Relaxed structures from a DFT study of interstitial H in amorphous InGaZnO4 of low density (5.24 g/cm³)

They can include metastable forms and reference structures, such as a clean host or a free molecule. Learned potentials proposed many of the starting structures, and made any amorphous part.

A periodic cell (Ga24HIn24O96Zn24, charge -1), relaxed in r2SCAN:
169
Lattice="13.3354 0 0 0 13.3354 0 0 0 13.3354" pbc="T T T"
Ga 11.066 1.233 0.091
O 13.113 5.071 0.163
O 6.202 8.859 0.163
O 9.31 1.85 0.335
In 12.908 9.832 0.335
In 1.106 6.582 0.454
O 4.406 11.245 0.487
O 6.645 0.601 0.598
O 4.488 3.303 0.617
Zn 7.378 7.257 0.582
Ga 8.848 3.605 0.68
Ga 5.507 4.853 0.681
O 3.106 6.902 0.66
Zn 5.029 12.971 0.727
O 10.928 9.909 0.891
Zn 0.017 3.385 0.953
O 8.551 12.045 1.071
Ga 1.986 0.94 1.207
O 7.064 3.84 1.202
Zn 5.862 2.19 1.411
O 1.683 2.708 1.52
O 0.131 8.14 1.454
O 11.45 0.134 1.575
In 5.682 10.069 1.73
O 3.676 0.566 1.756
In 10.418 11.641 1.832
O 11.98 2.783 2.238
In 3.275 3.807 2.274
O 9.383 4.223 2.34
O 4.839 5.309 2.377
O 7.756 6.682 2.361
O 4.117 8.891 2.426
O 13.28 10.701 2.361
O 0.777 0.272 2.515
O 1.837 5.424 2.646
In 7.636 13.288 2.627
Ga 12.453 1.098 2.79
In 3.557 6.895 2.795
O 5.848 11.907 2.886
Zn 7.548 4.845 2.984
Ga 0.089 8.977 3.108
Ga 10.922 3.987 3.243
O 7.103 9.433 3.219
O 5.847 1.454 3.316
Ga 0.968 11.922 3.259
O 2.766 11.563 3.387
O 12.142 5.381 3.467
Ga 3.186 9.807 3.71
In 4.295 13.17 3.714
Ga 7.711 7.792 3.805
Ga 0.571 4.915 3.883
O 10.412 11.42 3.915
O 1.692 8.765 3.984
O 3.846 3.256 4.262
O 12.166 8.569 4.336
O 11.991 0.951 4.535
O 0.578 3.166 4.463
O 6.794 4.138 4.637
Ga 5.616 2.734 4.657
Zn 10.624 9.655 4.743
In 6.564 10.787 4.688
O 9.201 8.249 4.836
O 10.534 3.375 4.921
Zn 12.096 6.715 4.881
O 3.568 6.976 4.909
O 4.488 9.925 4.982
O 0.403 11.854 5.023
O 2.907 0.526 5.074
O 6.699 6.897 5.085
Ga 9.623 12.604 5.117
H 8.891 1.75 5.188
In 2.314 2.443 5.363
O 8.619 0.864 5.486
Zn 12.267 2.671 5.494
O 0.611 5.895 5.479
Zn 1.844 7.502 5.591
O 5.546 12.42 5.706
Ga 12.549 13.049 5.746
O 8.185 11.681 5.835
In 5.094 7.889 6.022
Zn 1.89 12.641 6.106
O 5.798 1.79 6.248
Ga 6.978 5.265 6.158
Ga 6.922 0.258 6.26
O 8.825 5.549 6.349
Ga 9.472 7.246 6.38
O 6.503 9.628 6.53
O 10.918 12.711 6.47
Zn 10.185 4.188 6.637
O 11.271 6.913 6.605
O 10.556 9.819 6.794
O 0.418 0.438 6.938
In 4.588 10.775 6.941
Zn 0.473 4.657 7.061
O 1.01 8.307 7.135
O 1.671 3.009 7.193
O 12.122 3.551 7.253
In 8.424 10.056 7.262
O 5.771 6.351 7.502
In 12.234 8.524 7.528
O 3.913 8.84 7.48
O 2.644 11.62 7.505
O 6.968 4.019 7.597
O 8.703 8.056 7.85
Zn 11.274 11.389 7.785
O 7.418 0.333 8.031
Zn 1.504 10.091 7.961
Ga 0.961 1.63 8.22
O 12.909 10.432 8.302
In 5.855 2.277 8.387
O 9.708 3.395 8.39
O 1.207 5.33 8.671
Zn 4.386 5.45 8.716
In 7.173 7.151 8.856
Ga 11.539 2.991 9.031
O 4.385 3.614 9
Ga 8.135 4.15 9.037
O 4.842 11.082 9.007
In 1.53 7.298 9.051
O 8.033 10.923 9.087
In 8.857 1.29 9.211
O 2.344 1.094 9.29
In 3.404 12.702 9.267
O 5.11 0.564 9.423
O 12.754 7.685 9.37
O 10.837 1.295 9.489
O 13.242 2.206 9.585
O 3.536 6.857 9.589
In 4.245 8.858 9.559
In 6.481 12.325 9.635
O 2.068 9.306 9.685
O 10.875 11.687 9.656
O 7.433 2.642 9.858
O 8.208 5.734 9.934
Zn 3.025 2.84 9.996
Zn 0.551 4.276 10.088
O 6.256 8.444 10.11
O 11.929 4.375 10.227
Zn 12.562 10.656 10.246
Ga 9.238 11.493 10.364
Zn 11.685 0.006 10.617
O 0.033 12.381 10.749
O 8.256 13.12 10.705
Ga 12.412 7.681 11.144
O 3.094 12.017 11.234
O 1.774 3.398 11.276
O 6.085 11.271 11.493
Zn 0.578 1.934 11.61
Zn 9.137 6.241 11.588
Zn 1.906 9.124 11.632
O 3.9 9.121 11.742
In 7.174 9.431 11.703
O 11.974 9.44 11.678
O 11.078 6.699 11.846
O 8.963 10.493 11.819
O 0.801 7.517 11.876
Ga 4.363 10.91 12.042
Ga 1.39 12.248 11.958
In 11.538 4.637 12.22
O 10.589 13.242 12.252
O 8.564 7.878 12.457
O 9.493 4.564 12.608
Zn 10.099 9.137 12.648
O 12.291 2.457 12.749
In 8.439 0.023 12.803
O 1.236 10.592 12.754
O 1.344 0.522 12.859
O 5.93 6.232 12.97
Zn 4.558 7.666 12.967

A periodic cell (Ga24HIn24O96Zn24, charge -1), relaxed in HSE06:
169
Lattice="13.3354 0 0 0 13.3354 0 0 0 13.3354" pbc="T T T"
Ga 11.064 1.246 0.09
O 13.123 5.078 0.157
O 6.192 8.861 0.178
O 9.311 1.87 0.329
In 12.909 9.842 0.329
In 1.091 6.602 0.442
O 4.436 11.241 0.465
O 6.646 0.604 0.594
Zn 7.368 7.258 0.601
O 4.496 3.299 0.651
Ga 8.856 3.619 0.689
Ga 5.507 4.847 0.703
O 3.076 6.921 0.678
Zn 5.024 12.977 0.716
O 10.937 9.951 0.871
Zn 0.02 3.396 0.961
O 8.555 12.048 1.022
Ga 1.985 0.948 1.2
O 7.073 3.849 1.214
Zn 5.885 2.19 1.432
O 0.119 8.15 1.439
O 1.693 2.712 1.523
O 11.434 0.14 1.569
O 3.665 0.549 1.745
In 5.658 10.063 1.741
In 10.394 11.656 1.823
O 11.991 2.782 2.25
In 3.271 3.814 2.287
O 9.395 4.222 2.348
O 13.308 10.701 2.343
O 4.814 5.32 2.376
O 7.756 6.688 2.384
O 4.105 8.891 2.443
O 0.767 0.267 2.489
In 7.646 13.252 2.62
O 1.846 5.418 2.673
Ga 12.447 1.089 2.782
In 3.546 6.898 2.801
O 5.827 11.897 2.891
Zn 7.572 4.845 3.001
Ga 0.089 8.986 3.092
O 7.07 9.43 3.233
Ga 0.979 11.926 3.243
O 5.814 1.464 3.334
Ga 10.931 3.982 3.25
O 2.77 11.566 3.384
O 12.149 5.371 3.48
Ga 3.182 9.811 3.725
In 4.291 13.177 3.691
Ga 7.698 7.798 3.821
Ga 0.576 4.918 3.899
O 10.414 11.411 3.891
O 1.68 8.781 3.983
O 3.833 3.273 4.275
O 12.156 8.568 4.299
O 12.013 0.95 4.529
O 0.594 3.178 4.489
O 6.782 4.145 4.649
Ga 5.599 2.747 4.666
Zn 10.618 9.646 4.742
In 6.554 10.794 4.694
O 9.192 8.243 4.843
O 10.539 3.368 4.923
Zn 12.1 6.729 4.875
O 3.57 7.013 4.906
O 4.476 9.946 4.997
O 0.418 11.868 5.005
O 2.926 0.532 5.066
O 6.694 6.9 5.102
Ga 9.617 12.565 5.111
H 8.876 1.7 5.19
In 2.32 2.437 5.367
O 8.605 0.821 5.491
Zn 12.27 2.667 5.493
O 0.61 5.903 5.483
Zn 1.833 7.514 5.582
O 5.574 12.419 5.732
Ga 12.559 13.046 5.733
O 8.213 11.607 5.809
In 5.098 7.888 6.031
Zn 1.902 12.644 6.098
Ga 6.984 5.267 6.169
Ga 6.899 0.293 6.271
O 5.788 1.817 6.264
O 8.83 5.552 6.348
Ga 9.474 7.248 6.385
O 10.933 12.68 6.44
O 6.494 9.62 6.521
Zn 10.179 4.176 6.637
O 11.272 6.936 6.6
O 10.554 9.797 6.804
O 0.423 0.436 6.927
In 4.595 10.766 6.949
Zn 0.481 4.646 7.061
O 1.006 8.317 7.137
O 1.684 2.994 7.191
O 12.127 3.542 7.257
In 8.412 10.037 7.25
O 5.78 6.352 7.516
In 12.236 8.522 7.542
O 3.94 8.835 7.493
O 2.655 11.62 7.502
O 6.975 4.027 7.611
O 8.686 8.05 7.847
Zn 11.261 11.376 7.783
O 7.417 0.364 8.034
Zn 1.495 10.103 7.975
Ga 0.966 1.62 8.216
O 12.898 10.425 8.313
In 5.866 2.286 8.405
O 9.714 3.41 8.401
O 1.203 5.34 8.666
Zn 4.393 5.443 8.726
In 7.174 7.149 8.864
Ga 11.544 2.986 9.029
O 4.404 3.607 9.027
Ga 8.144 4.155 9.043
In 1.533 7.3 9.03
O 8.034 10.968 9.037
O 4.847 11.094 8.996
In 8.848 1.293 9.226
O 2.353 1.075 9.272
In 3.419 12.698 9.261
O 5.119 0.564 9.425
O 12.765 7.683 9.368
O 10.821 1.297 9.467
O 13.241 2.184 9.576
O 3.526 6.853 9.58
In 4.247 8.839 9.561
In 6.479 12.325 9.63
O 2.08 9.291 9.677
O 10.857 11.692 9.654
O 7.445 2.649 9.865
O 8.203 5.739 9.938
Zn 3.049 2.796 10.008
Zn 0.566 4.27 10.076
O 6.26 8.441 10.108
O 11.946 4.344 10.247
Zn 12.54 10.673 10.254
Ga 9.216 11.49 10.345
Zn 11.663 0.009 10.607
O 8.246 13.117 10.712
O 0.018 12.389 10.764
Ga 12.417 7.687 11.137
O 3.092 12.006 11.22
O 1.785 3.387 11.26
O 6.085 11.245 11.465
Zn 0.582 1.94 11.613
Zn 9.143 6.245 11.596
Zn 1.908 9.124 11.624
O 3.904 9.117 11.734
In 7.16 9.41 11.719
O 11.976 9.434 11.679
O 11.088 6.691 11.82
O 8.951 10.439 11.757
O 0.796 7.524 11.878
Ga 1.392 12.251 11.948
Ga 4.368 10.903 12.027
In 11.549 4.648 12.221
O 10.571 13.279 12.242
O 8.56 7.87 12.482
O 9.518 4.576 12.629
Zn 10.095 9.146 12.65
O 1.221 10.595 12.735
In 8.439 0.062 12.8
O 1.366 0.521 12.849
O 12.298 2.459 12.762
O 5.915 6.226 12.993
Zn 4.543 7.657 12.979

A periodic cell (Ga24HIn24O96Zn24, charge -1), relaxed in r2SCAN:
169
Lattice="13.3354 0 0 0 13.3354 0 0 0 13.3354" pbc="T T T"
Ga 11.141 1.244 0.12
O 13.17 5.109 0.095
O 6.17 8.875 0.143
O 9.391 1.876 0.318
In 12.909 9.768 0.288
In 1.13 6.627 0.496
O 4.274 11.225 0.454
O 6.706 0.474 0.631
O 4.587 3.275 0.575
Ga 8.924 3.62 0.648
O 3.158 6.83 0.577
Zn 7.389 7.316 0.565
Ga 5.599 4.832 0.653
Zn 5.053 12.873 0.843
Zn 0.105 3.424 0.873
O 10.949 9.961 0.923
Ga 2.039 0.936 1.207
O 7.138 3.802 1.182
Zn 5.951 2.126 1.309
O 1.75 2.719 1.454
O 0.196 8.203 1.529
O 8.896 12.436 1.461
O 11.629 0.225 1.62
In 5.466 9.991 1.728
O 3.718 0.592 1.803
In 10.754 11.684 2.011
O 12.094 2.889 2.215
In 3.355 3.772 2.22
O 9.478 4.256 2.295
O 4.901 5.29 2.339
O 7.815 6.65 2.315
O 3.838 8.895 2.37
O 13.127 10.801 2.387
O 0.872 0.337 2.583
O 1.923 5.422 2.607
In 3.611 6.859 2.736
O 5.693 11.907 2.733
Ga 12.585 1.243 2.837
In 7.498 13.168 2.804
Zn 7.645 4.806 2.956
O 6.014 1.372 3.236
Ga 11.049 4.136 3.165
Ga 13.328 9.057 3.156
O 6.79 9.225 3.203
O 12.285 5.533 3.316
Ga 0.916 11.96 3.289
O 2.699 11.552 3.417
H 8.012 11.492 3.676
Ga 0.644 4.961 3.848
Ga 7.642 7.714 3.783
Ga 3.093 9.788 3.783
In 4.245 13.094 3.753
O 10.51 11.452 4.079
O 3.971 3.133 4.17
O 1.523 8.937 4.16
O 12.042 8.563 4.312
O 0.694 3.204 4.404
O 12.058 1.083 4.564
Ga 5.757 2.644 4.592
O 6.86 4.097 4.583
In 6.685 10.685 4.699
O 8.307 0.465 4.781
O 3.513 7.03 4.847
Zn 10.549 9.643 4.83
O 10.8 3.72 4.906
Zn 12.092 6.702 4.869
O 9.073 8.291 4.864
O 4.487 9.896 4.948
O 0.323 11.917 5.04
O 6.63 6.81 5.052
O 2.937 0.506 5.151
In 2.411 2.458 5.329
Ga 9.552 12.496 5.27
Zn 12.377 2.783 5.499
O 0.617 5.897 5.475
Zn 1.799 7.536 5.584
O 5.585 12.341 5.608
Ga 12.485 13.132 5.77
In 5.067 7.859 6.004
Ga 6.983 5.225 6.115
Zn 1.822 12.649 6.129
Ga 6.997 0.168 6.169
O 5.86 1.715 6.184
O 8.217 11.618 6.191
O 8.812 5.557 6.325
Ga 9.432 7.257 6.378
O 6.492 9.555 6.542
Zn 10.226 4.244 6.639
O 11.24 6.934 6.581
O 10.868 12.828 6.557
O 10.523 9.805 6.88
In 4.587 10.755 6.886
O 0.376 0.404 7.008
O 1.691 2.994 7.141
Zn 0.522 4.663 7.059
O 0.965 8.317 7.145
O 12.186 3.56 7.29
O 5.726 6.327 7.495
O 3.878 8.826 7.455
In 8.367 9.988 7.458
O 2.642 11.598 7.477
O 6.99 4.01 7.56
In 12.196 8.524 7.564
Zn 11.238 11.418 7.802
O 8.685 7.988 7.908
O 7.492 0.38 7.965
Zn 1.463 10.113 7.96
Ga 0.975 1.641 8.209
In 5.903 2.254 8.304
O 12.871 10.45 8.326
O 9.749 3.447 8.382
O 1.286 5.326 8.658
Zn 4.336 5.426 8.712
O 4.41 3.583 8.931
In 7.104 7.096 8.872
O 4.883 11.089 8.945
Ga 11.576 3.027 9.044
Ga 8.151 4.157 9.012
In 1.541 7.31 9.009
In 8.873 1.306 9.245
In 3.425 12.692 9.21
O 2.373 1.086 9.251
O 8.006 10.822 9.326
O 5.137 0.561 9.363
O 12.77 7.678 9.394
In 4.242 8.87 9.525
O 10.844 1.364 9.565
O 13.281 2.221 9.593
O 3.538 6.861 9.599
O 2.062 9.309 9.665
O 10.826 11.727 9.688
In 6.499 12.35 9.65
O 7.434 2.656 9.823
Zn 3.083 2.803 9.969
O 8.182 5.721 9.951
Zn 0.618 4.274 10.082
O 6.241 8.444 10.114
O 12.001 4.417 10.216
Zn 12.525 10.706 10.257
Ga 9.238 11.561 10.503
Zn 11.694 0.05 10.64
O 0.024 12.415 10.739
O 8.256 13.183 10.764
Ga 12.364 7.733 11.153
O 3.054 11.996 11.161
O 1.849 3.385 11.256
O 6.025 11.311 11.491
Zn 0.626 1.943 11.598
Zn 9.134 6.294 11.579
Zn 1.907 9.161 11.608
O 3.892 9.118 11.704
In 7.147 9.508 11.675
O 11.86 9.491 11.659
O 11.062 6.708 11.835
Ga 1.383 12.267 11.943
O 0.694 7.69 12.021
Ga 4.311 10.92 12.015
O 8.849 10.752 12.081
In 11.56 4.665 12.195
O 10.654 13.215 12.311
O 8.567 7.987 12.404
O 9.513 4.597 12.57
O 12.336 2.473 12.724
Zn 10.03 9.291 12.707
O 1.203 10.617 12.738
O 1.381 0.524 12.863
O 5.999 6.223 12.942
Zn 4.582 7.619 12.866
In 8.539 13.306 12.922

A periodic cell (Ga24HIn24O96Zn24, charge -1), relaxed in HSE06:
169
Lattice="13.3354 0 0 0 13.3354 0 0 0 13.3354" pbc="T T T"
Ga 11.123 1.259 0.126
O 13.167 5.108 0.108
O 6.169 8.877 0.16
O 9.382 1.916 0.324
In 12.897 9.85 0.314
In 1.111 6.645 0.436
O 4.311 11.217 0.437
O 6.661 0.518 0.577
O 4.571 3.293 0.605
O 3.116 6.858 0.608
Zn 7.378 7.308 0.58
Ga 8.921 3.657 0.663
Ga 5.576 4.846 0.678
Zn 5.031 12.89 0.836
Zn 0.096 3.426 0.901
O 10.933 10.022 0.906
Ga 2.027 0.941 1.216
O 7.135 3.835 1.186
Zn 5.957 2.156 1.308
O 8.816 12.488 1.424
O 1.748 2.719 1.477
O 0.16 8.208 1.456
O 11.576 0.215 1.62
In 5.479 10.001 1.735
O 3.696 0.577 1.818
In 10.633 11.712 1.985
O 12.085 2.867 2.234
In 3.344 3.779 2.246
O 9.48 4.268 2.31
O 4.869 5.308 2.348
O 7.808 6.666 2.339
O 3.883 8.887 2.393
O 13.183 10.771 2.371
O 0.837 0.312 2.555
O 1.933 5.403 2.656
O 5.677 11.926 2.726
Ga 12.554 1.209 2.832
In 3.58 6.862 2.757
In 7.466 13.186 2.821
Zn 7.649 4.821 2.974
Ga 0.012 9.029 3.112
O 6.023 1.395 3.232
Ga 11.043 4.114 3.184
O 6.812 9.26 3.213
O 12.281 5.5 3.346
Ga 0.922 11.948 3.284
O 2.699 11.537 3.428
H 7.995 11.525 3.66
In 4.225 13.081 3.747
Ga 7.643 7.738 3.797
Ga 3.104 9.775 3.785
Ga 0.644 4.951 3.876
O 10.476 11.449 4.041
O 1.544 8.88 4.103
O 3.968 3.13 4.184
O 12.054 8.559 4.261
O 0.7 3.204 4.446
O 12.06 1.059 4.563
Ga 5.754 2.653 4.6
O 6.845 4.113 4.597
In 6.68 10.705 4.705
O 8.31 0.469 4.784
Zn 10.569 9.638 4.813
O 10.775 3.671 4.911
Zn 12.105 6.718 4.865
O 3.53 7.046 4.862
O 9.087 8.289 4.863
O 4.48 9.909 4.962
O 0.335 11.915 5.033
O 2.936 0.51 5.135
O 6.644 6.828 5.069
In 2.417 2.455 5.342
Ga 9.555 12.496 5.258
Zn 12.368 2.762 5.501
O 0.617 5.9 5.487
Zn 1.802 7.532 5.59
O 5.592 12.348 5.611
Ga 12.5 13.12 5.768
In 5.081 7.863 6.011
Ga 6.993 5.236 6.128
Zn 1.834 12.649 6.128
Ga 7 0.181 6.166
O 5.865 1.724 6.188
O 8.225 11.609 6.164
O 8.821 5.567 6.337
Ga 9.443 7.265 6.38
O 6.499 9.565 6.524
O 10.883 12.797 6.535
Zn 10.209 4.219 6.637
O 11.249 6.967 6.572
O 10.534 9.803 6.871
In 4.596 10.748 6.893
O 0.388 0.416 6.992
Zn 0.525 4.651 7.068
O 1.717 2.986 7.153
O 0.972 8.324 7.152
O 12.191 3.542 7.294
In 8.371 9.992 7.431
O 5.754 6.331 7.506
O 3.922 8.824 7.467
O 2.655 11.598 7.477
O 6.999 4.01 7.564
In 12.207 8.536 7.566
Zn 11.229 11.41 7.815
O 8.681 8.004 7.897
O 7.504 0.396 7.954
Zn 1.466 10.115 7.976
Ga 0.986 1.636 8.211
In 5.916 2.255 8.306
O 12.871 10.451 8.338
O 9.753 3.446 8.39
O 1.259 5.34 8.667
Zn 4.358 5.418 8.715
In 7.126 7.106 8.872
O 4.887 11.097 8.935
Ga 11.58 3.012 9.044
O 4.435 3.574 8.951
Ga 8.158 4.154 9.011
In 1.532 7.31 9.024
O 2.384 1.065 9.242
In 8.868 1.301 9.244
In 3.444 12.686 9.208
O 8.016 10.877 9.26
O 5.153 0.554 9.352
O 12.761 7.694 9.381
O 10.831 1.353 9.548
In 4.247 8.844 9.529
O 13.281 2.199 9.589
O 3.532 6.853 9.579
In 6.498 12.34 9.644
O 2.079 9.296 9.66
O 10.816 11.717 9.704
O 7.446 2.653 9.821
O 8.186 5.723 9.94
Zn 3.112 2.767 9.981
Zn 0.626 4.261 10.08
O 6.255 8.445 10.105
O 12.007 4.377 10.24
Zn 12.517 10.711 10.269
Ga 9.216 11.554 10.495
Zn 11.662 0.042 10.652
O 0.003 12.418 10.784
O 8.243 13.178 10.77
Ga 12.388 7.727 11.143
O 1.859 3.368 11.244
O 3.063 11.988 11.154
O 6.036 11.276 11.464
Zn 0.633 1.942 11.61
Zn 9.148 6.288 11.573
Zn 1.909 9.153 11.604
O 3.899 9.113 11.699
In 7.14 9.472 11.696
O 11.905 9.471 11.688
O 11.082 6.705 11.814
O 0.757 7.602 11.909
Ga 1.397 12.265 11.94
O 8.855 10.664 12.017
Ga 4.326 10.911 12.003
In 11.572 4.674 12.2
O 10.6 13.255 12.314
O 8.565 7.954 12.429
O 9.539 4.611 12.59
O 12.342 2.463 12.746
Zn 10.046 9.258 12.695
O 1.201 10.611 12.723
In 8.495 0.075 12.907
O 1.407 0.517 12.865
Zn 4.558 7.623 12.895
O 5.969 6.229 12.964

A periodic cell (Ga24HIn24O96Zn24, charge -1), relaxed in r2SCAN:
169
Lattice="13.3354 0 0 0 13.3354 0 0 0 13.3354" pbc="T T T"
O 13.116 4.983 0.027
Ga 11.074 1.211 0.165
O 6.743 9.045 0.188
O 9.323 1.861 0.346
In 12.819 9.851 0.301
H 9.463 6.452 0.36
In 0.948 6.573 0.411
O 6.698 0.454 0.519
O 4.69 3.224 0.503
Ga 9.195 3.776 0.458
Ga 5.625 4.833 0.541
O 2.954 6.84 0.496
O 4.505 11.24 0.513
Zn 7.188 7.23 0.596
Zn 0.144 3.324 0.837
O 10.828 10.007 0.801
O 7.303 3.931 0.925
Zn 5.021 12.996 0.899
Zn 6.273 2.246 1.078
Ga 2.01 0.826 1.353
O 0.039 8.18 1.437
O 1.788 2.631 1.508
O 8.79 12.353 1.551
O 11.498 0.191 1.7
In 5.667 9.937 1.685
O 3.672 0.43 2.012
In 10.671 11.626 2.043
O 12.149 2.854 2.239
In 3.432 3.684 2.162
O 9.602 4.33 2.228
O 4.9 5.256 2.236
O 4.005 8.86 2.373
O 12.884 10.718 2.433
O 7.542 6.666 2.461
In 3.619 6.835 2.586
In 7.482 0.022 2.714
O 0.759 0.253 2.654
O 2.056 5.334 2.699
Zn 7.766 4.784 2.785
Ga 12.492 1.194 2.892
O 5.893 11.889 2.949
O 6.277 1.655 3.018
Ga 11.156 4.157 3.143
Ga 13.158 8.93 3.122
O 2.431 11.291 3.089
O 12.442 5.532 3.301
Ga 0.726 11.847 3.312
O 6.801 9.275 3.366
Ga 3.002 9.591 3.728
In 4.008 12.558 3.804
Ga 0.756 4.891 3.903
Ga 7.488 7.672 3.95
O 1.374 8.819 4.09
O 10.395 11.311 4.07
O 3.999 3.089 4.152
O 11.931 8.438 4.347
O 0.77 3.125 4.445
O 6.959 4.072 4.425
Ga 5.787 2.678 4.456
O 11.975 1.069 4.635
O 8.181 0.186 4.765
O 3.504 7.439 4.756
O 4.168 10.506 4.844
In 6.483 10.702 4.79
O 11 3.785 4.906
Zn 12.121 6.582 4.92
O 9.001 8.17 4.916
Zn 10.421 9.53 4.879
O 0.22 11.877 5.095
O 2.896 0.31 5.161
In 2.471 2.297 5.287
O 6.536 6.758 5.32
Ga 9.47 12.301 5.316
O 0.714 5.812 5.549
Zn 12.486 2.756 5.553
Zn 1.729 7.545 5.623
O 5.599 12.384 5.823
Ga 12.386 13.109 5.832
Ga 7.194 5.105 5.914
O 8.266 11.05 5.879
O 8.974 5.429 6.071
Ga 6.894 0.3 6.188
O 5.967 1.928 6.178
Zn 1.689 12.6 6.22
In 4.906 7.717 6.282
Ga 9.405 7.159 6.408
O 11.216 6.746 6.639
O 6.183 9.481 6.57
O 10.776 12.664 6.583
Zn 10.566 4.452 6.656
In 4.426 10.8 6.936
O 0.301 0.485 7.011
O 10.427 9.556 6.985
O 1.881 2.922 7.151
Zn 0.788 4.634 7.174
O 12.379 3.618 7.349
O 0.914 8.132 7.283
O 3.587 8.924 7.495
In 8.165 9.748 7.481
O 6.884 4.447 7.616
In 12.164 8.39 7.612
O 2.511 11.615 7.599
O 7.733 0.134 7.801
O 8.364 7.727 7.824
Zn 11.146 11.215 7.813
O 5.037 6.551 8.02
Zn 1.488 9.953 7.959
Ga 1.02 1.658 8.236
In 5.775 2.501 8.294
O 9.872 3.554 8.304
O 12.85 10.349 8.301
O 1.593 5.299 8.841
Ga 8.269 4.213 8.895
In 6.838 6.857 8.973
O 4.846 11.111 8.96
O 5.169 0.605 9.086
In 8.94 1.268 9.067
Ga 11.651 3.078 9.081
Zn 3.782 5.446 9.096
O 4.365 3.648 9.236
O 7.982 10.806 9.255
In 3.431 12.693 9.265
O 2.346 1.054 9.363
In 1.362 7.293 9.417
O 12.586 7.504 9.446
O 10.889 1.407 9.527
O 7.488 2.659 9.52
In 6.516 12.399 9.517
O 0.016 2.28 9.619
In 4.148 8.848 9.563
O 10.839 11.733 9.674
O 1.961 9.308 9.771
O 8.175 5.665 9.993
O 6.14 8.453 10.054
Zn 3.079 2.688 10.172
Zn 12.592 10.73 10.21
Zn 0.63 4.247 10.265
O 12.03 4.417 10.335
O 3.378 6.904 10.341
Ga 9.205 11.62 10.404
O 8.252 13.263 10.595
Zn 11.678 0.066 10.66
O 0.036 12.431 10.794
Ga 12.254 7.708 11.22
O 3.087 12.028 11.241
O 8.924 8.55 11.318
O 1.854 3.334 11.429
Zn 9.168 6.661 11.352
O 6.025 11.397 11.394
In 7.153 9.604 11.518
O 11.959 9.524 11.632
Zn 0.65 1.852 11.691
Zn 1.917 9.182 11.747
O 0.713 7.575 11.832
O 3.899 9.19 11.765
O 11.035 6.648 11.982
Ga 1.398 12.243 11.997
Ga 4.378 10.959 12.06
O 8.761 11.109 12.104
In 11.313 4.526 12.301
Zn 4.081 7.153 12.259
O 10.641 13.207 12.314
Zn 10.002 9.585 12.485
O 12.405 2.27 12.781
O 5.734 6.297 12.848
O 1.204 10.618 12.849
In 8.533 13.171 12.88
O 1.458 0.453 12.967
O 8.67 6.155 13.229
